Relaxed surfaces of NiAsO3 (P-31m)

Miller indices refer to the conventional cell with roughly a = 5.0 Å, c = 5.9 Å. A slab's termination, or an adsorbate's site, needn't be the most stable one. Unless it was free, the lattice is the bulk crystal's, which may come from another functional.

A (0001) slab (12 As, 12 Ni and 36 O atoms, net moment 4 μB), relaxed in r2SCAN+U with the first 20 atoms held:
60
Lattice="4.9912 0 0 0 8.6451 0 0 0 28.9941" pbc="T T F"
As 0 0 12.813
As 2.496 4.323 12.813
O 1.622 0 13.314
O 4.18 1.404 13.314
O 1.685 2.918 13.314
O 4.117 4.323 13.314
O 1.685 5.727 13.314
O 4.18 7.241 13.314
Ni 2.496 1.441 14.497
Ni 0 2.882 14.497
Ni 0 5.763 14.497
Ni 2.496 7.204 14.497
O 3.369 0 15.681
O 0.811 1.404 15.681
O 3.306 2.918 15.681
O 0.874 4.323 15.681
O 3.306 5.727 15.681
O 0.811 7.241 15.681
As 0 0 16.181
As 2.496 4.323 16.181
As 2.492 4.336 6.93
As 4.987 8.631 6.93
O 1.672 5.731 7.544
O 4.168 7.236 7.544
O 4.196 1.374 7.567
O 1.701 2.949 7.567
O 4.102 4.359 7.553
O 1.607 8.608 7.553
Ni 2.491 1.432 8.664
Ni 4.987 2.891 8.664
Ni 4.988 5.77 8.697
Ni 2.492 7.198 8.697
O 0.811 1.412 9.871
O 3.306 2.911 9.871
O 0.865 4.335 9.875
O 3.308 5.731 9.871
O 0.812 7.237 9.871
O 3.36 8.633 9.875
As 4.989 0.006 10.355
As 2.493 4.317 10.355
As 0.002 0.006 18.639
As 2.498 4.317 18.639
O 4.181 1.412 19.123
O 1.685 2.911 19.123
O 4.127 4.335 19.12
O 1.684 5.731 19.123
O 4.179 7.237 19.123
O 1.631 8.633 19.12
Ni 2.5 1.432 20.33
Ni 0.005 2.891 20.33
Ni 0.004 5.77 20.297
Ni 2.499 7.198 20.297
O 0.795 1.374 21.427
O 3.291 2.949 21.427
O 0.889 4.359 21.441
O 3.319 5.731 21.45
O 0.823 7.236 21.45
O 3.385 8.608 21.441
As 2.499 4.336 22.064
As 0.004 8.631 22.064
